Relaxed structures from a DFT study of F on Si's site at the stacking fault on (001) in TiSi2 (Fddd)

They can include metastable forms and reference structures, such as a clean host or a free molecule. Learned potentials proposed many of the starting structures, and made any amorphous part.

A guest at one site (FSi71Ti36), relaxed in r2SCAN:
108
Lattice="7.1151 4.1322 0 -7.1573 4.1322 0 -1.1788 -2.0661 25.6527" pbc="T T T"
Si 1.152 0.681 1.03
Ti -1.206 2.075 1.025
Ti 3.552 2.077 1.025
Si -3.567 3.466 1.024
Si 1.191 3.465 1.028
Si 5.95 3.465 1.024
Si -1.246 4.821 1.029
Si 3.51 4.817 1.024
Ti 1.153 6.206 1.027
Ti 4.728 4.137 3.15
Si 0.01 1.397 3.155
Si -2.424 2.747 3.154
Si 2.336 2.747 3.156
Ti -4.787 4.137 3.151
Ti -0.03 4.137 3.153
Si -2.393 5.528 3.154
Si 2.367 5.53 3.154
Si -0.064 6.879 3.155
Ti -0.004 0.006 5.283
Si -2.364 1.394 5.279
Si 2.392 1.393 5.279
Si -4.802 2.747 5.279
Si -0.044 2.747 5.281
Si 4.714 2.747 5.278
Ti -2.402 4.137 5.282
Ti 2.355 4.139 5.283
Si -0.007 5.525 5.28
Si -1.234 0.677 7.415
Ti -3.584 2.068 7.395
Ti 1.174 2.068 7.396
Si -5.93 3.462 7.414
Si -1.172 3.46 7.414
Si 3.585 3.462 7.411
Si -3.635 4.809 7.412
Si 1.123 4.809 7.413
Ti -1.227 6.202 7.394
Si -3.549 3.442 9.549
Si 1.208 3.442 9.548
Si 5.964 3.44 9.548
Si -1.25 4.827 9.545
Si 3.513 4.823 9.546
Si 1.15 0.693 9.55
Ti -1.199 2.07 9.563
Ti 3.557 2.069 9.556
Ti 1.161 6.201 9.559
Si 0.018 1.335 11.702
Si -2.418 2.804 11.705
Si 2.346 2.803 11.701
Ti -4.776 4.136 11.676
Ti -0.024 4.129 11.667
Ti 4.738 4.13 11.679
Si -2.391 5.462 11.688
Si 2.384 5.477 11.693
Si -0.051 6.928 11.691
Si -5.947 3.414 13.835
Si 1.171 4.839 13.8
Ti -1.231 6.205 13.838
Si -1.22 0.738 13.852
Ti -3.585 2.073 13.891
Ti 1.192 2.059 13.884
Si -1.176 3.402 13.854
Si 3.573 3.39 13.859
Si -3.606 4.871 13.856
Si 0.043 5.434 15.837
Ti -0.006 -0.007 15.986
Si -2.344 1.39 16.002
Si 2.432 1.384 16.013
Si -4.88 2.742 16.011
Si -0.024 2.743 16.034
Si 4.76 2.763 16.03
Ti -2.372 4.146 16.007
Ti 2.365 4.135 15.991
Si -4.531 1.376 18.137
Si 2.324 2.728 18.132
Si -2.382 2.753 18.139
Si -2.429 5.518 18.138
Ti -2.352 0.018 18.186
Si 0.037 1.346 18.154
Ti -4.788 4.122 18.156
Ti 0.017 4.234 18.163
F -6.994 2.282 18.436
Ti -6.013 2.056 20.228
Si -3.614 0.676 20.307
Si 1.149 0.671 20.277
Ti -1.207 2.067 20.297
Ti 3.577 2.086 20.269
Si -3.565 3.465 20.277
Si 1.208 3.471 20.266
Si -1.311 4.756 20.317
Si -1.258 -0.57 20.441
Ti -3.595 2.084 22.423
Ti 1.167 2.069 22.404
Si -5.952 3.461 22.413
Si -1.181 3.456 22.43
Si 3.566 3.46 22.423
Si -3.634 4.812 22.412
Si 1.132 4.814 22.412
Ti -1.225 6.199 22.435
Si -1.225 0.722 22.47
Si 2.391 1.404 24.543
Si -4.812 2.752 24.549
Ti -2.407 4.14 24.544
Ti 2.346 4.144 24.545
Ti -0.006 0.006 24.558
Si -2.384 1.408 24.563
Si -0.042 2.742 24.556
Si 4.712 2.751 24.553
Si -0.005 5.533 24.553

A guest at one site (FSi71Ti36), relaxed in r2SCAN:
108
Lattice="7.1151 4.1322 0 -7.1573 4.1322 0 -1.1788 -2.0661 25.6527" pbc="T T T"
Si 1.16 0.673 1.02
Ti -1.199 2.066 1.022
Ti 3.558 2.064 1.022
Si -3.56 3.456 1.021
Si 1.199 3.456 1.018
Si 5.954 3.455 1.019
Si -1.241 4.805 1.02
Si 3.517 4.805 1.021
Ti 1.159 6.197 1.022
Ti -0.016 4.134 3.148
Ti 4.74 4.136 3.148
Si 0.023 1.395 3.154
Si -2.411 2.746 3.153
Si 2.346 2.743 3.152
Ti -4.775 4.135 3.15
Si -2.377 5.526 3.151
Si 2.381 5.527 3.151
Si -0.055 6.877 3.152
Ti 0.018 0.005 5.284
Si -2.347 1.394 5.28
Si 2.414 1.395 5.281
Si -4.783 2.744 5.282
Si -0.02 2.745 5.28
Si 4.73 2.745 5.275
Ti -2.382 4.138 5.283
Ti 2.374 4.138 5.278
Si 0.017 5.525 5.276
Si -1.209 0.687 7.415
Ti -3.561 2.075 7.406
Ti 1.202 2.072 7.409
Si -5.901 3.468 7.423
Si -1.151 3.459 7.409
Si 3.61 3.473 7.401
Si -3.603 4.813 7.415
Si 1.149 4.812 7.415
Ti -1.198 6.209 7.388
Ti 3.588 2.09 9.537
Si 6.007 3.452 9.537
Si -1.186 4.825 9.513
Si 1.195 0.696 9.584
Ti -1.162 2.08 9.57
Si -3.534 3.455 9.566
Si 1.252 3.456 9.556
Si 3.544 4.825 9.559
Ti 1.209 6.202 9.572
Si -2.288 5.5 11.563
Si 0.043 1.352 11.712
Si -2.366 2.828 11.694
Si 2.402 2.784 11.742
Ti 0.027 4.147 11.673
Ti 4.779 4.114 11.679
Si 2.429 5.469 11.733
Si -0.016 6.94 11.69
Ti -4.699 4.174 11.763
Ti -1.224 6.181 13.845
Si -1.212 0.741 13.852
Ti 1.183 2.069 13.908
Ti -3.563 2.192 13.897
Si -1.044 3.326 13.852
Si -6.017 3.371 13.865
Si 3.581 3.506 13.851
Si 1.158 4.898 13.851
F -3.484 4.425 14.053
Ti -2.489 4.115 15.911
Ti -0.033 -0.003 16.006
Si -2.374 1.369 15.991
Si -4.912 2.68 16.045
Si -0.089 2.746 16.037
Si 4.675 2.723 15.972
Ti 2.316 4.105 15.996
Si -0.03 5.491 15.996
Si 2.269 1.458 16.176
Ti -2.404 -0.022 18.137
Si -7.227 2.717 18.148
Si -2.46 2.735 18.136
Si -2.409 5.503 18.13
Si -4.747 1.366 18.158
Si -0.006 1.378 18.158
Si 2.306 2.763 18.197
Ti -4.806 4.111 18.175
Ti -0.056 4.133 18.17
Si -1.181 -0.679 20.275
Si -3.611 0.66 20.285
Si 1.135 0.669 20.288
Ti -5.982 2.054 20.281
Ti -1.229 2.063 20.28
Ti 3.537 2.054 20.287
Si -3.579 3.449 20.284
Si 1.158 3.454 20.299
Si -1.272 4.803 20.285
Si -1.235 0.669 22.412
Ti -3.591 2.058 22.413
Ti 1.163 2.059 22.416
Si -5.952 3.449 22.412
Si 3.559 3.448 22.414
Si -1.196 3.453 22.412
Si -3.635 4.798 22.418
Si 1.126 4.803 22.418
Ti -1.235 6.194 22.413
Ti -0.011 -0.004 24.541
Si -2.37 1.39 24.543
Si 2.388 1.389 24.544
Si -4.805 2.738 24.545
Si -0.05 2.737 24.545
Si 4.709 2.738 24.545
Ti -2.41 4.129 24.542
Ti 2.347 4.128 24.544
Si -0.015 5.521 24.544

A guest at one site (FSi71Ti36), relaxed in r2SCAN:
108
Lattice="7.1151 4.1322 0 -7.1573 4.1322 0 -1.1788 -2.0661 25.6527" pbc="T T T"
Si 1.161 0.686 1.021
Ti -1.199 2.077 1.024
Ti 3.559 2.076 1.027
Si -3.56 3.467 1.024
Si 1.198 3.467 1.022
Si 5.955 3.466 1.023
Si -1.24 4.817 1.022
Si 3.518 4.815 1.023
Ti 1.16 6.209 1.025
Si 0.012 1.383 3.155
Si -2.422 2.734 3.155
Si 2.335 2.734 3.155
Ti -4.787 4.124 3.152
Ti -0.028 4.124 3.152
Ti 4.73 4.123 3.152
Si -2.387 5.516 3.155
Si 2.37 5.515 3.157
Si -0.065 6.866 3.156
Ti 0.003 -0.011 5.286
Si -2.36 1.376 5.282
Si 2.4 1.377 5.283
Si -4.797 2.728 5.284
Si -0.037 2.729 5.281
Si 4.718 2.727 5.283
Ti -2.397 4.12 5.285
Ti 2.36 4.12 5.286
Si -0.001 5.507 5.285
Si -1.236 0.647 7.416
Ti -3.584 2.035 7.404
Ti 1.174 2.035 7.404
Si -5.927 3.429 7.419
Si -1.172 3.423 7.41
Si 3.589 3.43 7.418
Si -3.636 4.776 7.417
Si 1.123 4.777 7.421
Ti -1.227 6.171 7.405
Si -1.234 4.772 9.543
Si 1.149 0.655 9.559
Ti -1.184 2.033 9.57
Ti 3.559 2.036 9.565
Si -3.545 3.407 9.555
Si 1.226 3.406 9.557
Si 5.965 3.42 9.558
Si 3.515 4.786 9.566
Ti 1.161 6.164 9.57
Si 0.03 1.294 11.726
Si -2.409 2.741 11.698
Si 2.336 2.745 11.728
Ti -4.785 4.079 11.671
Ti -0.005 4.087 11.677
Ti 4.726 4.081 11.715
Si 2.373 5.406 11.71
Si -2.353 5.451 11.662
Si -0.07 6.887 11.699
Si -3.483 4.787 13.685
Si -5.957 3.257 13.821
Si -1.175 3.35 13.83
Si -1.209 0.693 13.876
Ti -3.569 2.033 13.878
Si 3.545 3.332 13.907
Si 1.141 4.816 13.869
Ti -1.231 6.145 13.886
Ti 1.212 1.966 13.982
F 1.98 1.187 15.834
Ti 0.091 0.059 15.984
Si -2.346 1.37 16.013
Si -4.798 2.654 16.005
Si -0.156 2.844 16.011
Si 4.773 2.804 16.021
Ti -2.396 4.117 15.974
Ti 2.337 4.129 16.041
Si 0.014 5.532 16.013
Si -7.206 2.783 18.124
Si -2.431 2.767 18.14
Ti -4.787 4.225 18.061
Si -2.418 5.563 18.106
Ti -2.402 0.023 18.17
Si -4.735 1.418 18.17
Si 0.031 1.446 18.154
Ti -0.027 4.178 18.175
Si 2.316 2.835 18.275
Si -1.153 -0.635 20.278
Si -3.597 0.718 20.296
Si 1.168 0.702 20.271
Ti -5.975 2.104 20.277
Ti -1.201 2.102 20.274
Ti 3.57 2.102 20.306
Si -3.569 3.507 20.25
Si 1.175 3.494 20.318
Si -1.255 4.84 20.282
Si -1.22 0.708 22.409
Ti -3.577 2.108 22.41
Ti 1.179 2.092 22.422
Si -5.937 3.488 22.411
Si -1.174 3.493 22.413
Si 3.571 3.494 22.424
Si -3.62 4.833 22.417
Si 1.14 4.846 22.42
Ti -1.222 6.228 22.412
Ti -0.007 0.015 24.541
Si -2.366 1.409 24.544
Si -4.804 2.754 24.546
Si -0.047 2.756 24.547
Si 4.713 2.755 24.547
Ti -2.407 4.146 24.543
Ti 2.35 4.147 24.548
Si -0.011 5.542 24.549
Si 2.394 1.408 24.551

A guest at one site (FSi71Ti36), relaxed in r2SCAN:
108
Lattice="7.1151 4.1322 0 -7.1573 4.1322 0 -1.1788 -2.0661 25.6527" pbc="T T T"
Si 1.149 0.693 1.026
Ti -1.208 2.086 1.023
Ti 3.55 2.087 1.02
Si -3.567 3.476 1.018
Si 1.19 3.478 1.023
Si 5.947 3.475 1.019
Si -1.249 4.831 1.023
Si 3.507 4.829 1.018
Ti 1.151 6.218 1.022
Ti -4.791 4.138 3.149
Ti -0.034 4.139 3.149
Ti 4.724 4.14 3.146
Si 0.007 1.398 3.152
Si -2.428 2.748 3.151
Si 2.332 2.749 3.152
Si -2.396 5.531 3.151
Si 2.363 5.531 3.151
Si -0.068 6.881 3.153
Ti 0.001 0.004 5.282
Si -2.36 1.392 5.278
Si 2.397 1.391 5.277
Si -4.798 2.745 5.278
Si -0.039 2.745 5.279
Si 4.717 2.745 5.276
Ti -2.398 4.136 5.28
Ti 2.359 4.137 5.281
Si -0.002 5.524 5.279
Si -1.232 0.665 7.415
Ti -3.582 2.055 7.396
Ti 1.176 2.055 7.395
Si -5.928 3.449 7.415
Si -1.17 3.448 7.414
Si 3.587 3.449 7.411
Si -3.633 4.795 7.412
Si 1.125 4.797 7.413
Ti -1.225 6.189 7.395
Si 1.218 3.424 9.547
Si -1.241 4.811 9.546
Si 3.524 4.806 9.55
Si 1.159 0.676 9.554
Ti -1.187 2.052 9.565
Ti 3.569 2.052 9.558
Si -3.542 3.426 9.55
Si 5.975 3.424 9.552
Ti 1.169 6.185 9.563
Si 0.026 1.303 11.709
Si -2.409 2.778 11.701
Si 2.354 2.774 11.699
Ti -4.77 4.11 11.685
Ti -0.013 4.103 11.667
Ti 4.75 4.106 11.688
Si -2.379 5.439 11.692
Si 2.391 5.452 11.691
Si -0.044 6.907 11.702
Si -1.166 3.356 13.839
Si 1.184 4.814 13.8
Si -1.189 0.695 13.882
Ti -3.559 2.03 13.88
Ti 1.207 2.021 13.882
Si -5.939 3.371 13.867
Si 3.583 3.354 13.855
Si -3.591 4.834 13.858
Ti -1.217 6.167 13.855
Si 0.055 5.383 15.85
Si 2.427 1.329 16.024
Si -2.335 1.355 16.01
Si -4.788 2.703 15.987
Si -0.032 2.713 15.992
Si 4.736 2.728 16.033
Ti -2.353 4.115 16
Ti 2.37 4.088 15.985
Ti 0.016 -0.098 16.093
Si -4.613 1.319 18.14
Si 0.024 1.481 18.149
Si 2.335 2.712 18.138
Si -2.438 2.751 18.146
Ti 0.004 4.134 18.135
Si -2.4 5.504 18.146
Ti -2.361 0.014 18.193
F -6.794 2.885 18.207
Ti -4.873 4.069 18.165
Ti -6.019 2.129 20.17
Si -3.614 0.703 20.304
Si 1.145 0.735 20.301
Ti -1.223 2.089 20.289
Ti 3.572 2.106 20.277
Si -3.575 3.491 20.263
Si 1.2 3.483 20.27
Si -1.249 4.842 20.257
Si -1.262 -0.572 20.437
Ti -3.597 2.109 22.414
Ti 1.163 2.1 22.414
Si -5.958 3.48 22.397
Si -1.187 3.49 22.41
Si 3.554 3.487 22.419
Si -3.643 4.833 22.404
Si 1.114 4.85 22.383
Ti -1.242 6.215 22.432
Si -1.226 0.74 22.46
Si 2.38 1.416 24.541
Si -4.821 2.764 24.541
Si -0.062 2.76 24.548
Ti -2.416 4.154 24.536
Ti 2.33 4.159 24.534
Si -0.014 5.548 24.547
Ti -0.013 0.02 24.551
Si -2.392 1.421 24.555
Si 4.7 2.769 24.551

A guest at one site (FSi71Ti36), relaxed in r2SCAN:
108
Lattice="7.1151 4.1322 0 -7.1573 4.1322 0 -1.1788 -2.0661 25.6527" pbc="T T T"
Si 1.131 0.702 1.013
Ti -1.22 2.101 1.023
Ti 3.531 2.085 1.042
Si -3.571 3.492 1.019
Si 1.172 3.488 1.028
Si 5.934 3.48 1.008
Si -1.27 4.851 0.989
Ti 1.135 6.243 1.021
Si 3.505 4.869 1.063
Ti -4.799 4.154 3.145
Ti -0.054 4.158 3.143
Si -0.005 1.415 3.151
Si -2.444 2.76 3.157
Si 2.318 2.768 3.161
Ti 4.717 4.151 3.157
Si -2.4 5.546 3.156
Si 2.34 5.551 3.163
Si -0.086 6.895 3.151
Ti -0.009 0.02 5.282
Si -2.369 1.407 5.283
Si 2.387 1.406 5.281
Si -4.809 2.765 5.283
Si -0.052 2.762 5.279
Si 4.705 2.759 5.286
Ti -2.409 4.151 5.284
Ti 2.347 4.151 5.285
Si -0.011 5.538 5.28
Si -1.243 0.679 7.416
Ti -3.593 2.07 7.399
Ti 1.164 2.07 7.398
Si -5.941 3.463 7.415
Si -1.182 3.463 7.416
Si 3.577 3.462 7.417
Si -3.642 4.811 7.417
Si 1.114 4.81 7.417
Ti -1.235 6.201 7.4
Si 1.154 0.691 9.554
Ti -1.196 2.066 9.565
Ti 3.561 2.066 9.565
Si -3.549 3.439 9.553
Si 1.209 3.439 9.553
Si 5.965 3.438 9.553
Si -1.246 4.823 9.555
Si 3.511 4.824 9.555
Ti 1.161 6.198 9.564
Si 0.019 1.321 11.704
Si -2.413 2.792 11.704
Si 2.344 2.793 11.705
Ti -4.777 4.119 11.679
Ti -0.019 4.12 11.68
Ti 4.738 4.12 11.679
Si -2.381 5.454 11.705
Si 2.376 5.452 11.705
Si -0.057 6.923 11.705
Si -3.61 4.845 13.85
Si -1.203 0.707 13.852
Ti -3.568 2.042 13.878
Ti 1.19 2.044 13.881
Si -5.933 3.373 13.855
Si -1.174 3.369 13.854
Si 3.583 3.373 13.855
Si 1.151 4.842 13.857
Ti -1.211 6.175 13.883
Ti 0.012 -0.03 16.002
Si -2.344 1.329 15.996
Si 2.422 1.349 16.005
Si -4.791 2.725 16
Si -0.043 2.727 16.004
Si 4.714 2.722 16.01
Ti -2.39 4.107 15.988
Ti 2.365 4.09 16.002
Si 0.018 5.473 16.01
Si -4.706 1.351 18.137
Si 0.056 1.365 18.146
Si -2.381 2.698 18.099
Ti -4.773 4.099 18.146
Ti -2.345 -0.042 18.165
Si -7.174 2.699 18.153
Si 2.354 2.691 18.179
Ti 0.003 4.096 18.165
Si -2.355 5.497 18.158
Si -3.51 3.324 20.138
Si -1.134 -0.718 20.3
Si -3.577 0.643 20.261
Si 1.199 0.652 20.313
Ti -1.186 2.027 20.27
Ti -5.911 2.055 20.282
Si 1.225 3.44 20.291
Si -1.2 4.763 20.264
Ti 3.587 1.969 20.396
Si -1.206 0.65 22.405
Ti -3.555 2.06 22.385
Ti 1.183 2.09 22.443
Si -1.089 3.396 22.409
Si -5.945 3.456 22.41
Si 3.57 3.567 22.414
Si 1.125 4.826 22.415
F -3.231 5.026 22.416
Ti -1.307 6.147 22.415
Ti -2.468 4.2 24.431
Ti 0.009 0.042 24.539
Si -2.361 1.419 24.535
Si -4.801 2.787 24.514
Ti 2.331 4.161 24.55
Si -0.024 5.563 24.526
Si -0.059 2.773 24.565
Si 4.697 2.798 24.562
Si 2.302 1.49 24.688

A guest at one site (FSi71Ti36), relaxed in r2SCAN:
108
Lattice="7.1151 4.1322 0 -7.1573 4.1322 0 -1.1788 -2.0661 25.6527" pbc="T T T"
Ti 3.531 2.155 0.912
Si 1.136 0.71 1.004
Ti -1.243 2.074 1.022
Si -3.581 3.485 1.043
Si 1.157 3.499 1.038
Si 5.917 3.479 0.991
Si -1.264 4.817 1.013
Ti 1.144 6.234 1.034
Si 3.477 4.934 1.162
Si 0.004 1.425 3.148
Si 2.329 2.766 3.141
Ti -4.809 4.168 3.15
Si -2.408 5.566 3.124
Si -2.433 2.775 3.163
Ti -0.044 4.162 3.15
Ti 4.73 4.16 3.169
Si 2.327 5.559 3.197
Si -0.086 6.895 3.154
Ti -0.013 0.025 5.281
Si -2.377 1.418 5.29
Si 2.388 1.418 5.28
Si -4.809 2.781 5.292
Si -0.054 2.769 5.28
Si 4.702 2.764 5.284
Ti -2.411 4.169 5.279
Ti 2.346 4.154 5.293
Si -0.008 5.549 5.287
Si -1.244 0.688 7.42
Ti -3.594 2.081 7.403
Ti 1.163 2.081 7.399
Si -5.945 3.476 7.422
Si -1.183 3.475 7.417
Si 3.578 3.474 7.425
Si -3.646 4.819 7.419
Si 1.111 4.821 7.422
Ti -1.237 6.211 7.401
Si 1.153 0.703 9.556
Ti -1.198 2.077 9.567
Ti 3.56 2.076 9.57
Si -3.55 3.45 9.556
Si 1.207 3.449 9.556
Si 5.964 3.449 9.557
Si -1.247 4.835 9.557
Si 3.51 4.834 9.558
Ti 1.16 6.209 9.569
Si 0.018 1.332 11.707
Si -2.414 2.804 11.708
Si 2.343 2.803 11.707
Ti -4.778 4.132 11.682
Ti -0.021 4.13 11.684
Ti 4.737 4.132 11.684
Si -2.381 5.465 11.708
Si 2.374 5.463 11.709
Si -0.057 6.936 11.709
Si -1.206 0.721 13.859
Ti -3.57 2.054 13.883
Ti 1.187 2.056 13.881
Si -5.933 3.382 13.858
Si -1.176 3.384 13.858
Si 3.58 3.382 13.858
Si -3.609 4.855 13.858
Si 1.149 4.853 13.859
Ti -1.212 6.187 13.885
Ti 0.007 -0.024 16
Si -2.343 1.346 16.007
Si 2.416 1.353 16.003
Si -4.799 2.736 16.008
Si -0.041 2.738 16.011
Si 4.716 2.737 16.011
Ti -2.392 4.11 15.997
Ti 2.364 4.11 15.998
Si 0.016 5.482 16.01
Si -4.7 1.37 18.144
Si -2.398 2.707 18.137
Si 2.341 2.712 18.146
Si -2.346 5.492 18.14
Ti -2.359 -0.026 18.171
Si 0.059 1.366 18.15
Si -7.166 2.711 18.15
Ti -4.76 4.109 18.157
Ti 0.011 4.101 18.172
Si -3.549 3.388 20.24
Si -1.131 -0.708 20.291
Si -3.588 0.638 20.286
Si 1.182 0.651 20.297
Ti -5.938 2.025 20.282
Ti -1.179 2.016 20.283
Ti 3.584 2.043 20.262
Si 1.228 3.408 20.315
Si -1.212 4.772 20.278
Si -3.517 4.704 22.266
Si -1.195 0.631 22.43
Ti -3.551 2.034 22.408
Si -5.92 3.395 22.393
Si -1.161 3.42 22.391
Si 3.58 3.406 22.443
Si 1.143 4.775 22.422
Ti -1.228 6.153 22.418
Ti 1.25 1.993 22.527
Ti 0.087 0.044 24.542
F 2.013 1.157 24.543
Si -2.342 1.366 24.541
Si -4.789 2.624 24.543
Si 4.72 2.736 24.546
Si -0.127 2.796 24.548
Ti -2.403 4.102 24.515
Ti 2.337 4.136 24.571
Si -0.012 5.542 24.55
